Relaxed structures from a DFT study of interstitial Si at the Si core of the Frank partial of vacancy type in SiC (P63mc)

They can include metastable forms and reference structures, such as a clean host or a free molecule. Learned potentials proposed many of the starting structures, and made any amorphous part.

The defect in the dipole's cell (C360Si361), relaxed in r2SCAN:
721
Lattice="15.9459 -19.0004 0.0069 16.0182 19.0004 0.1043 0 0 12.3107" pbc="T T T"
Si 21.262 -10.892 0.049
C 15.935 -9.06 0.034
Si 19.469 -8.44 0.047
C 14.193 -6.475 0.042
C 21.248 -9.005 0.055
Si 24.794 -8.064 0.08
C 19.471 -6.555 0.057
C 24.794 -6.194 0.084
Si 15.978 -5.924 0.052
Si 21.224 -5.883 0.066
Si 26.513 -5.304 0.092
C 16.025 -4.056 0.071
C 21.228 -4.023 0.073
C 10.706 -3.699 0.056
Si 17.788 -3.44 0.066
Si 22.963 -3.362 0.108
C 26.492 -3.374 0.105
Si 12.546 -3.331 0.078
C 17.866 -1.566 0.068
C 12.689 -1.507 0.144
Si 16.128 -0.936 0.093
Si 21.302 -0.937 0.074
C 16.125 0.928 0.094
Si 14.389 1.546 0.146
C 8.987 2.859 0.114
C 24.698 3.133 0.131
C 14.295 3.403 0.123
Si 26.529 3.428 0.13
Si 10.734 3.735 0.136
Si 16.033 4.048 0.097
C 26.591 5.323 0.111
C 10.688 5.592 0.107
Si 7.116 5.736 0.069
C 16.013 5.92 0.09
Si 12.458 6.358 0.103
Si 17.773 6.562 0.078
C 7.123 7.641 0.072
C 12.467 8.233 0.096
Si 10.657 8.657 0.094
Si 15.997 9.057 0.087
C 10.658 10.534 0.091
C 15.984 10.954 0.088
Si 14.184 11.502 0.105
C 14.167 13.419 0.127
Si 15.932 14.163 0.092
Si 28.239 -2.512 0.195
C 23.065 -1.5 0.156
Si 10.978 -0.87 0.206
C 28.216 -0.524 0.166
C 11.043 0.917 0.262
Si 9.222 1.02 0.384
Si 24.293 1.353 0.403
Si 6.353 0.231 1.23
C 7.994 -3.313 1.412
Si 4.455 -2.305 1.443
C 4.492 -0.357 1.369
C 16.782 -16.754 1.503
C 18.617 -14.201 1.534
C 13.228 -14.03 1.525
Si 15.029 -13.482 1.532
C 9.724 -11.065 1.538
Si 13.286 -10.803 1.549
C 7.941 -8.372 1.513
Si 11.513 -8.129 1.545
C 6.161 -5.669 1.491
Si 7.966 -5.217 1.472
C 2.628 -2.905 1.486
Si 0.797 0.318 1.482
Si 22.11 1.54 1.472
C 6.349 2.282 1.485
Si 2.663 2.877 1.49
Si 20.405 -13.522 1.555
C 15.04 -11.56 1.55
C 20.398 -11.593 1.58
Si 18.606 -10.997 1.568
C 18.595 -9.098 1.581
C 13.265 -8.913 1.559
C 23.921 -8.764 1.616
Si 16.828 -8.451 1.576
Si 22.115 -8.319 1.6
C 16.838 -6.564 1.59
C 22.112 -6.453 1.605
C 11.517 -6.25 1.556
Si 18.603 -5.941 1.596
Si 13.337 -5.821 1.582
Si 23.863 -5.738 1.626
C 18.633 -4.07 1.607
C 13.394 -3.975 1.614
C 23.839 -3.924 1.637
Si 15.178 -3.414 1.613
Si 20.38 -3.419 1.609
Si 9.813 -3.007 1.598
Si 25.489 -3.005 1.636
C 15.274 -1.552 1.637
C 20.454 -1.56 1.609
Si 24.2 -1.136 1.649
Si 18.707 -0.941 1.612
C 30.917 -0.322 1.629
Si 27.19 0.464 1.608
C 18.669 0.924 1.587
Si 16.943 1.559 1.631
C 27.365 2.507 1.598
Si 29.185 3.022 1.615
Si 8.038 3.3 1.629
C 16.892 3.434 1.634
C 22.074 3.388 1.597
Si 18.637 4.053 1.612
C 8.028 5.208 1.618
C 23.926 5.672 1.644
C 13.373 5.829 1.643
C 18.641 5.927 1.616
Si 25.745 6.045 1.642
Si 9.776 6.082 1.64
Si 15.127 6.523 1.631
Si 20.413 6.509 1.611
C 9.794 7.963 1.633
Si 7.979 8.359 1.613
C 15.125 8.406 1.627
C 20.417 8.392 1.615
Si 23.988 8.741 1.627
Si 13.328 8.916 1.636
Si 18.655 9.072 1.618
C 13.319 10.81 1.64
C 18.643 10.97 1.617
Si 11.509 11.27 1.629
Si 22.198 11.422 1.611
Si 16.859 11.618 1.626
C 11.497 13.184 1.632
C 16.844 13.542 1.629
Si 18.638 14.17 1.608
Si 14.988 16.727 1.639
C 29.154 -3.041 1.717
Si 13.547 -0.915 1.678
C 25.245 0.431 1.723
C 13.568 0.925 1.701
C 11.68 3.315 1.684
Si 23.864 3.83 1.654
Si 13.411 3.98 1.662
Si 13.237 14.016 1.667
C 9.948 -1.177 1.776
Si 11.829 1.502 1.774
C 8.764 -0.07 2.034
C 7.283 -0.561 2.61
Si 7.178 -2.507 2.908
Si 3.567 0.304 2.946
Si 15.871 -16.097 3.047
C 8.83 -5.939 3.027
Si 5.309 -4.944 3.026
C 5.343 -3.001 2.989
C 1.725 -0.327 3.003
C 21.248 0.91 3.022
C 3.585 2.236 3.018
Si 5.403 2.905 3.034
C 14.038 -16.691 3.053
C 15.91 -14.169 3.068
Si 17.71 -13.555 3.076
Si 12.378 -13.288 3.068
C 17.714 -11.636 3.1
C 12.379 -11.37 3.081
Si 15.941 -10.963 3.094
Si 21.262 -10.893 3.126
Si 10.635 -10.544 3.074
C 15.933 -9.068 3.108
C 21.248 -9.006 3.133
C 10.6 -8.657 3.079
Si 14.178 -8.353 3.101
Si 19.471 -8.439 3.123
Si 8.845 -7.835 3.05
C 19.476 -6.551 3.133
C 14.192 -6.478 3.118
Si 15.978 -5.924 3.129
Si 21.232 -5.877 3.141
Si 10.658 -5.561 3.094
C 16.023 -4.056 3.149
C 21.247 -4.011 3.146
C 10.706 -3.699 3.133
Si 17.785 -3.44 3.146
Si 21.348 -0.923 3.122
Si 19.518 1.549 3.107
C 19.485 3.421 3.147
Si 21.235 4.005 3.135
C 5.382 4.866 3.085
Si 7.116 5.737 3.145
C 7.123 7.642 3.147
C 19.526 13.506 3.147
Si 17.73 16.747 3.135
Si 24.797 -8.062 3.16
C 24.799 -6.194 3.164
Si 26.519 -5.292 3.174
C 26.488 -3.36 3.179
Si 12.545 -3.33 3.156
Si 22.987 -3.334 3.169
Si 28.162 -2.37 3.206
C 17.859 -1.568 3.153
C 12.689 -1.507 3.222
C 23.151 -1.43 3.188
Si 16.123 -0.936 3.176
C 28.054 -0.284 3.179
Si 29.962 0.35 3.162
C 16.117 0.928 3.181
Si 14.385 1.546 3.229
C 8.988 2.859 3.191
C 24.692 3.088 3.183
Si 26.543 3.316 3.154
C 14.293 3.404 3.202
Si 10.734 3.735 3.215
Si 16.03 4.05 3.177
C 26.595 5.254 3.163
C 10.689 5.592 3.184
C 16.011 5.922 3.169
C 21.269 5.862 3.153
Si 23.066 6.346 3.172
Si 12.458 6.358 3.181
Si 17.77 6.565 3.158
C 12.467 8.234 3.175
C 23.071 8.219 3.166
C 17.77 8.456 3.158
Si 10.658 8.661 3.171
Si 21.316 8.962 3.156
Si 15.993 9.063 3.165
C 10.661 10.541 3.166
C 21.301 10.851 3.151
C 15.978 10.964 3.166
Si 14.178 11.521 3.182
Si 19.536 11.586 3.154
C 14.157 13.451 3.201
Si 15.931 14.171 3.173
C 15.91 16.103 3.173
Si 10.978 -0.87 3.284
C 11.044 0.917 3.341
Si 24.479 1.261 3.386
Si 9.223 1.02 3.462
Si 6.354 0.231 4.308
C 4.494 -0.356 4.447
Si 7.967 -5.217 4.549
C 7.995 -3.313 4.489
Si 4.455 -2.304 4.522
Si 22.162 1.512 4.503
C 16.781 -16.75 4.581
C 18.616 -14.2 4.61
C 13.23 -14.024 4.607
Si 15.03 -13.479 4.61
Si 20.405 -13.522 4.631
C 15.04 -11.559 4.629
C 9.725 -11.076 4.605
Si 18.606 -10.996 4.643
Si 13.285 -10.806 4.622
C 13.265 -8.915 4.633
Si 16.828 -8.452 4.649
C 7.943 -8.372 4.589
Si 11.514 -8.127 4.62
C 11.518 -6.249 4.632
C 6.162 -5.669 4.569
C 2.625 -2.903 4.566
Si 0.79 0.325 4.553
C 6.349 2.282 4.561
Si 2.664 2.878 4.567
C 20.398 -11.593 4.656
C 18.595 -9.097 4.655
C 23.921 -8.765 4.692
Si 22.115 -8.318 4.676
C 16.84 -6.563 4.665
C 22.114 -6.45 4.681
Si 18.606 -5.938 4.671
Si 13.337 -5.821 4.658
Si 23.863 -5.73 4.698
C 18.64 -4.066 4.681
C 13.393 -3.974 4.691
C 23.84 -3.908 4.706
Si 15.177 -3.414 4.691
Si 20.391 -3.412 4.68
Si 9.814 -3.006 4.676
Si 25.493 -2.994 4.717
C 15.271 -1.552 4.717
C 20.487 -1.55 4.667
Si 24.23 -1.114 4.746
Si 18.726 -0.941 4.681
C 30.894 -0.305 4.697
Si 27.195 0.532 4.749
C 18.688 0.923 4.659
Si 16.954 1.558 4.708
C 27.365 2.532 4.697
Si 29.188 3.036 4.7
Si 8.038 3.301 4.706
C 16.894 3.434 4.713
C 22.089 3.361 4.656
Si 23.876 3.803 4.714
Si 13.411 3.98 4.742
Si 18.637 4.053 4.69
C 8.028 5.209 4.694
C 23.929 5.655 4.709
C 13.373 5.829 4.721
C 18.639 5.928 4.695
Si 25.749 6.027 4.7
Si 9.776 6.083 4.717
Si 15.126 6.525 4.71
Si 20.409 6.514 4.692
C 9.794 7.965 4.708
Si 7.979 8.359 4.689
C 15.123 8.41 4.705
C 20.413 8.395 4.695
Si 23.989 8.742 4.701
Si 13.327 8.921 4.713
Si 18.652 9.075 4.696
C 13.316 10.818 4.715
C 18.639 10.973 4.695
Si 11.508 11.277 4.706
Si 22.199 11.422 4.689
Si 16.856 11.625 4.704
C 11.494 13.194 4.71
C 16.84 13.548 4.709
Si 13.214 14.069 4.725
Si 18.636 14.172 4.687
Si 14.967 16.751 4.711
C 29.104 -2.945 4.756
Si 13.546 -0.915 4.757
C 13.568 0.925 4.784
C 11.68 3.315 4.763
C 9.947 -1.177 4.854
C 25.27 0.455 4.87
Si 11.829 1.502 4.854
C 8.763 -0.07 5.111
C 7.283 -0.561 5.688
Si 7.179 -2.507 5.986
Si 3.567 0.307 6.02
C 14.045 -16.672 6.137
Si 15.878 -16.085 6.128
C 15.915 -14.159 6.147
Si 12.381 -13.264 6.143
Si 10.635 -10.538 6.143
Si 8.844 -7.833 6.127
C 8.83 -5.938 6.104
Si 5.31 -4.943 6.103
C 5.344 -3 6.066
C 1.721 -0.321 6.076
C 21.274 0.91 6.087
C 3.589 2.239 6.094
Si 5.405 2.906 6.111
Si 17.716 -13.549 6.153
C 17.717 -11.631 6.177
C 12.382 -11.354 6.16
Si 15.944 -10.956 6.169
Si 21.262 -10.893 6.202
C 15.934 -9.063 6.183
C 21.248 -9.006 6.207
C 10.6 -8.653 6.151
Si 14.178 -8.351 6.175
Si 19.471 -8.437 6.198
Si 24.796 -8.064 6.235
C 19.476 -6.55 6.209
C 14.193 -6.476 6.194
C 24.797 -6.196 6.237
Si 15.979 -5.924 6.204
Si 21.23 -5.876 6.217
Si 10.658 -5.56 6.171
C 16.026 -4.055 6.225
C 21.245 -4.009 6.22
C 10.705 -3.699 6.211
Si 17.789 -3.439 6.22
Si 12.545 -3.331 6.234
Si 22.985 -3.335 6.244
C 17.866 -1.566 6.222
Si 16.129 -0.937 6.25
Si 21.36 -0.922 6.195
Si 29.974 0.369 6.247
Si 19.543 1.546 6.177
C 19.494 3.418 6.219
Si 26.542 3.383 6.217
Si 21.247 3.991 6.201
C 5.383 4.867 6.161
C 26.595 5.296 6.233
Si 7.117 5.737 6.221
C 16.012 5.921 6.248
C 21.275 5.854 6.223
Si 23.069 6.348 6.237
Si 17.771 6.565 6.237
C 7.123 7.641 6.223
C 23.071 8.221 6.237
C 17.768 8.457 6.236
Si 10.657 8.66 6.246
Si 21.317 8.963 6.233
Si 15.99 9.066 6.243
C 10.66 10.539 6.241
C 21.301 10.852 6.229
C 15.972 10.97 6.243
Si 19.536 11.586 6.231
C 19.527 13.506 6.224
Si 15.922 14.184 6.249
Si 17.72 16.752 6.211
Si 26.517 -5.293 6.255
C 26.484 -3.358 6.265
Si 28.143 -2.337 6.302
C 12.688 -1.507 6.301
C 23.161 -1.437 6.265
C 28.087 -0.25 6.272
C 16.131 0.927 6.261
Si 14.393 1.546 6.308
C 8.987 2.859 6.269
C 24.704 3.107 6.26
C 14.297 3.403 6.281
Si 10.734 3.736 6.292
Si 16.035 4.049 6.256
C 10.688 5.592 6.261
Si 12.457 6.359 6.258
C 12.466 8.234 6.251
Si 14.171 11.532 6.252
C 14.141 13.48 6.263
C 15.885 16.119 6.252
Si 10.977 -0.87 6.362
C 11.042 0.917 6.419
Si 9.222 1.021 6.54
Si 24.48 1.277 6.47
Si 6.353 0.232 7.385
C 4.492 -0.356 7.523
C 6.161 -5.668 7.646
Si 7.966 -5.216 7.627
C 7.995 -3.313 7.567
C 2.626 -2.903 7.638
Si 4.455 -2.304 7.596
Si 0.801 0.334 7.629
Si 22.203 1.514 7.564
C 6.349 2.283 7.639
Si 2.672 2.885 7.643
C 16.795 -16.736 7.658
C 18.624 -14.193 7.687
C 13.242 -13.984 7.684
Si 15.044 -13.455 7.689
Si 20.41 -13.519 7.708
C 20.402 -11.59 7.733
C 15.047 -11.542 7.707
C 9.723 -11.047 7.678
Si 18.611 -10.99 7.719
Si 13.291 -10.791 7.698
C 18.596 -9.093 7.732
C 13.266 -8.905 7.709
C 7.94 -8.369 7.667
Si 16.829 -8.448 7.726
Si 11.513 -8.127 7.697
C 16.84 -6.561 7.742
C 11.517 -6.249 7.71
Si 18.606 -5.939 7.749
Si 13.337 -5.821 7.735
C 20.474 -1.551 7.731
C 18.72 0.924 7.742
C 27.366 2.639 7.746
C 22.097 3.361 7.728
C 23.918 -8.77 7.768
Si 22.112 -8.322 7.752
C 22.107 -6.456 7.757
Si 23.856 -5.746 7.771
C 18.639 -4.067 7.758
C 13.394 -3.975 7.768
C 23.829 -3.933 7.775
Si 15.179 -3.415 7.767
Si 20.389 -3.414 7.755
Si 9.814 -3.007 7.754
Si 25.477 -3.029 7.803
C 15.274 -1.553 7.792
Si 24.233 -1.127 7.829
Si 13.548 -0.916 7.833
Si 18.725 -0.942 7.753
C 30.913 -0.279 7.779
Si 27.239 0.641 7.776
Si 16.973 1.558 7.788
Si 29.205 3.09 7.775
Si 8.037 3.301 7.783
C 11.68 3.315 7.84
C 16.904 3.432 7.791
Si 23.872 3.839 7.77
Si 13.411 3.98 7.818
Si 18.65 4.048 7.767
C 8.028 5.209 7.772
C 23.929 5.683 7.776
C 13.373 5.829 7.798
C 18.645 5.924 7.772
Si 9.775 6.082 7.794
Si 25.743 6.074 7.764
Si 15.127 6.523 7.787
Si 20.419 6.503 7.769
C 9.793 7.963 7.785
Si 7.978 8.356 7.765
C 15.124 8.407 7.782
C 20.419 8.388 7.772
Si 23.987 8.747 7.776
Si 13.328 8.917 7.787
Si 18.656 9.071 7.774
C 13.317 10.813 7.786
C 18.641 10.971 7.771
Si 11.508 11.265 7.782
Si 22.198 11.424 7.766
Si 16.858 11.622 7.778
C 11.486 13.175 7.79
C 16.841 13.545 7.778
Si 13.206 14.045 7.807
Si 18.636 14.171 7.761
Si 14.955 16.769 7.808
C 29.072 -2.938 7.866
C 9.946 -1.177 7.932
C 25.317 0.416 7.899
C 13.568 0.924 7.858
Si 11.829 1.502 7.93
C 8.762 -0.07 8.189
C 7.282 -0.561 8.765
C 5.343 -3 9.143
Si 7.178 -2.507 9.063
Si 3.568 0.307 9.099
C 14.103 -16.576 9.214
Si 15.911 -16.038 9.203
C 15.94 -14.124 9.224
Si 17.73 -13.533 9.23
Si 12.4 -13.228 9.223
C 12.393 -11.33 9.238
Si 15.952 -10.946 9.248
Si 10.635 -10.536 9.227
C 10.599 -8.651 9.233
Si 8.843 -7.833 9.206
C 8.829 -5.938 9.183
Si 10.658 -5.561 9.249
Si 5.309 -4.943 9.18
C 1.725 -0.324 9.152
C 21.366 0.908 9.191
C 3.589 2.239 9.173
Si 5.405 2.906 9.19
C 5.383 4.868 9.241
C 17.726 -11.619 9.254
Si 21.263 -10.892 9.282
C 15.936 -9.056 9.261
C 21.248 -9.004 9.289
Si 19.469 -8.439 9.278
Si 14.178 -8.348 9.256
Si 24.784 -8.079 9.317
C 19.472 -6.554 9.289
C 14.193 -6.474 9.273
C 24.772 -6.22 9.321
Si 15.979 -5.924 9.283
Si 21.226 -5.883 9.296
Si 26.479 -5.367 9.341
C 16.026 -4.056 9.303
C 21.236 -4.023 9.298
C 10.706 -3.699 9.289
Si 17.79 -3.44 9.298
Si 22.975 -3.364 9.311
Si 12.546 -3.331 9.311
C 17.868 -1.568 9.298
C 23.091 -1.505 9.285
Si 16.13 -0.938 9.326
Si 21.34 -0.938 9.258
C 28.207 0.25 9.321
Si 30.042 0.491 9.314
C 16.128 0.926 9.33
Si 19.584 1.545 9.263
C 8.987 2.859 9.346
C 24.692 3.184 9.303
C 19.508 3.414 9.302
Si 26.527 3.528 9.265
Si 16.036 4.048 9.33
Si 21.268 3.971 9.291
C 26.601 5.386 9.299
C 10.688 5.592 9.339
Si 7.116 5.737 9.3
C 21.284 5.84 9.307
C 16.014 5.919 9.323
Si 23.075 6.345 9.319
Si 12.457 6.358 9.336
Si 17.773 6.562 9.312
C 7.124 7.642 9.303
C 12.467 8.233 9.328
C 23.075 8.219 9.318
C 17.771 8.453 9.312
Si 10.657 8.657 9.325
Si 21.32 8.962 9.31
Si 15.994 9.06 9.319
C 10.656 10.535 9.32
C 21.301 10.851 9.306
C 15.979 10.96 9.318
Si 14.178 11.513 9.323
Si 19.536 11.585 9.308
C 14.155 13.443 9.329
C 19.526 13.506 9.3
Si 15.928 14.168 9.317
C 15.907 16.102 9.312
Si 17.729 16.749 9.282
C 26.406 -3.495 9.352
C 12.689 -1.508 9.377
Si 10.977 -0.87 9.439
Si 14.392 1.545 9.381
C 14.297 3.403 9.356
Si 10.733 3.735 9.369
Si 28.085 -2.671 9.496
C 11.042 0.917 9.495
Si 24.926 1.363 9.478
Si 9.222 1.02 9.617
Si 26.988 1.257 10.325
Si 6.353 0.231 10.463
C 7.994 -3.313 10.645
C 4.492 -0.357 10.602
C 16.792 -16.744 10.734
C 7.941 -8.37 10.746
C 6.161 -5.668 10.724
Si 7.966 -5.216 10.704
C 2.626 -2.905 10.715
Si 4.455 -2.305 10.675
Si 0.8 0.323 10.706
C 6.349 2.282 10.718
Si 2.67 2.881 10.724
C 18.622 -14.195 10.766
C 13.268 -13.947 10.765
Si 20.409 -13.52 10.789
Si 15.059 -13.436 10.767
C 20.401 -11.591 10.813
C 15.057 -11.53 10.785
C 9.724 -11.057 10.767
Si 18.61 -10.992 10.801
Si 13.295 -10.788 10.782
C 18.595 -9.095 10.814
C 13.267 -8.903 10.792
Si 16.828 -8.449 10.808
Si 22.115 -8.316 10.833
Si 11.513 -8.127 10.778
C 16.838 -6.562 10.822
C 22.113 -6.445 10.839
C 11.517 -6.249 10.789
Si 18.604 -5.94 10.828
Si 13.337 -5.821 10.814
C 18.637 -4.068 10.837
C 13.395 -3.975 10.846
Si 15.179 -3.415 10.845
Si 20.388 -3.418 10.836
Si 9.814 -3.007 10.831
C 20.477 -1.552 10.819
Si 18.723 -0.943 10.833
Si 27.395 -0.796 10.778
C 30.909 -0.312 10.834
C 18.703 0.923 10.804
Si 22.148 1.453 10.783
C 22.111 3.318 10.834
Si 18.645 4.048 10.842
C 18.645 5.924 10.847
Si 20.417 6.506 10.842
Si 7.977 8.354 10.847
C 20.419 8.389 10.847
Si 18.656 9.07 10.85
C 18.642 10.97 10.849
Si 22.198 11.423 10.844
Si 18.636 14.17 10.839
C 23.917 -8.773 10.852
Si 23.864 -5.712 10.859
C 23.841 -3.879 10.873
Si 25.495 -2.894 10.879
C 15.274 -1.553 10.869
Si 23.937 -1.072 10.885
Si 13.548 -0.916 10.91
C 23.919 0.763 10.945
C 13.568 0.924 10.933
Si 16.963 1.557 10.854
C 27.399 2.912 10.871
Si 29.25 3.141 10.863
Si 8.037 3.301 10.862
C 11.68 3.315 10.917
C 16.9 3.432 10.865
Si 23.881 3.813 10.87
Si 13.411 3.98 10.895
C 8.027 5.209 10.851
C 23.93 5.663 10.867
C 13.373 5.829 10.875
Si 9.775 6.082 10.873
Si 25.745 6.059 10.869
Si 15.128 6.522 10.863
C 9.793 7.963 10.865
C 15.127 8.404 10.86
Si 23.988 8.745 10.859
Si 13.331 8.914 10.866
C 13.323 10.808 10.867
Si 11.51 11.255 10.867
Si 16.858 11.617 10.857
C 11.497 13.156 10.869
C 16.841 13.541 10.856
Si 13.251 13.97 10.897
Si 14.984 16.716 10.853
C 29.184 -3.119 10.952
C 9.947 -1.177 11.01
Si 11.829 1.502 11.006
C 8.763 -0.07 11.267
C 7.282 -0.562 11.843
Si 7.178 -2.508 12.141
C 5.343 -3.001 12.221
C 1.722 -0.327 12.233
Si 3.566 0.305 12.178
C 14.034 -16.699 12.279
Si 15.875 -16.099 12.279
C 15.915 -14.165 12.3
Si 17.716 -13.553 12.31
Si 12.386 -13.253 12.307
C 17.718 -11.633 12.333
C 12.385 -11.347 12.316
Si 15.948 -10.952 12.331
Si 10.634 -10.54 12.311
C 10.599 -8.654 12.312
Si 14.178 -8.35 12.337
Si 8.843 -7.834 12.284
C 8.829 -5.938 12.261
Si 10.658 -5.561 12.328
Si 5.309 -4.944 12.258
C 21.217 0.901 12.295
C 3.588 2.237 12.252
Si 5.404 2.905 12.268
C 5.383 4.867 12.319
Si 29.995 0.3 12.394
Si 19.506 1.547 12.351
C 19.489 3.419 12.379
Si 21.247 3.99 12.364
C 21.275 5.852 12.378
Si 23.071 6.343 12.402
C 23.074 8.217 12.398
C 17.773 8.452 12.39
Si 21.319 8.961 12.388
C 21.301 10.851 12.384
Si 19.536 11.585 12.386
C 19.526 13.505 12.378
C 15.91 16.101 12.398
Si 17.73 16.746 12.364
